Computed properties of Na2LiLu3S6 (C2/m)

This crystal was derived from LiLuS2 (R-3m; itself a constructed crystal) by replacing 66.7% of the Li by Na in an ordered pattern.

The DFT code relaxed the cell in r2SCAN, with the DFT code's soft PAW datasets, plane waves to 500 eV, Gaussian smearing of 0.02 eV. That geometry also served for the hybrid HSE06 and the hybrid DSH. A copy was also relaxed with PBEsol.

Computing times, on virtual CPUs of a shared AMD EPYC server
Method | k-points | One run
r2SCAN | 4×5×5 | 75 s on 1 CPU
PBEsol | 4×5×5 | 48 s on 1 CPU
HSE06 | 2×3×3 | 56 s on 1 CPU
DSH | 2×3×3 | 82 s on 1 CPU
One run is the wall time to compute the 12-atom cell from scratch, at fixed geometry with those k-points, plus any analysis of its bands, orbitals and charges, which differs between methods. One run of DSH leaves out the run for its permittivity.

The formation energy's elemental references include the S8 molecule. DSH is the doubly screened hybrid on PBE, with full exact exchange at short range, a share 1/ε∞ at long range, and a range that follows from the valence electrons' density. By the cell's electronic permittivity in r2SCAN, 1/ε∞ is 20.0%.

Monoclinic, C2/m (No. 12), with a = 6.700 Å, b = 11.604 Å, c = 6.839 Å, β = 109.0°
Li 2a (0, 0, 0)
Na 4g (0, 0.3335, 0)
S 4i (0.239, 0, 0.731), 8j (0.254, 0.1646, 0.270)
Lu 2d (0, 1/2, 1/2), 4h (0, 0.1669, 1/2)

Na has 6 S at 2.84 to 2.85 Å; Li has 6 S at 2.81 Å; Lu has 6 S at 2.67 to 2.71 Å.

At 0 K, r2SCAN finds no imaginary vibration at the zone centre. Its r2SCAN energy of mixing from LiLuS2 and NaLuS2 in the R-3m structure is +8 meV/atom.

Property | Method and value
Band gap (eV) | r2SCAN gives 2.62, HSE06 gives 3.21, PBEsol gives 2.02, DSH gives 3.92
Formation energy (eV/atom) | r2SCAN gives −2.119, PBEsol gives −1.861
Volume per atom (Å³) | r2SCAN gives 20.94, PBEsol gives 20.40
Mean static permittivity | r2SCAN gives 17.1, PBEsol gives 17.5
Bulk modulus (GPa) | PBEsol gives 52
Harmonic-mean hole mass (m_e) | r2SCAN gives 0.53, PBEsol gives 0.48
Long-wavelength refractive index | r2SCAN gives 2.23, PBEsol gives 2.39

In r2SCAN the gap is indirect; the valence edge is mainly S p; the conduction edge is mainly Lu d.